Relaxed surfaces of Cu2HgSiS4 (I-42m)

Miller indices refer to the conventional cell with roughly a = 5.4 Å, c = 10.2 Å. A slab's termination, or an adsorbate's site, needn't be the most stable one. Unless it was free, the lattice is the bulk crystal's, which may come from another functional.

A (105) slab (12 Cu, 6 Hg, 24 S and 6 Si atoms), relaxed in r2SCAN+rVV10 with the first 20 atoms held:
48
Lattice="5.4466 0 0 -2.7233 14.5441 0 0 0 26.9428" pbc="T T F"
S 4.264 1.16 11.134
Si 2.723 11.241 11.377
S 1.54 6.778 11.619
Cu 2.723 2.694 11.855
S -1.54 12.82 12.217
Hg 0 8.691 12.334
S 3.906 4.563 12.451
Cu 0 0.145 12.812
S 1.54 10.605 13.048
Si 2.723 6.142 13.291
S 1.54 1.679 13.533
Cu 0 12.139 13.769
S 3.906 7.721 14.131
Hg 0 3.592 14.248
S 1.183 14.008 14.365
Cu 2.723 9.59 14.726
S 1.54 5.506 14.962
Si 2.723 1.043 15.205
S -1.183 11.124 15.447
Cu 0 7.04 15.683
S 4.399 2.502 7.719
Cu 2.734 1.224 8.033
S 1.042 0.068 8.592
S -1.002 6.267 8.849
Hg 2.907 4.454 9.023
Si -0.013 1.759 9.404
S 1.706 11.938 9.62
Cu 0.048 10.648 9.909
S 1.123 3.368 10.327
Cu 3.238 7.34 10.296
Hg 0.007 13.779 10.334
S -1.671 9.559 10.5
Cu -0.168 5.355 10.75
S 3.835 2.689 16.042
Hg 2.768 13.134 16.217
S 1.229 8.891 16.306
Cu 2.511 4.467 16.794
S 1.606 0.435 16.911
Cu 0.297 2.243 17.037
Si 0.054 10.505 17.084
S 4.212 6.003 17.319
S 1.067 12.2 17.931
Hg 2.825 8.122 18.34
Si 0.486 5.558 18.42
S 1.241 3.644 18.48
Cu 2.787 11.098 18.525
S -0.949 9.881 18.9
S 1.18 6.918 19.776
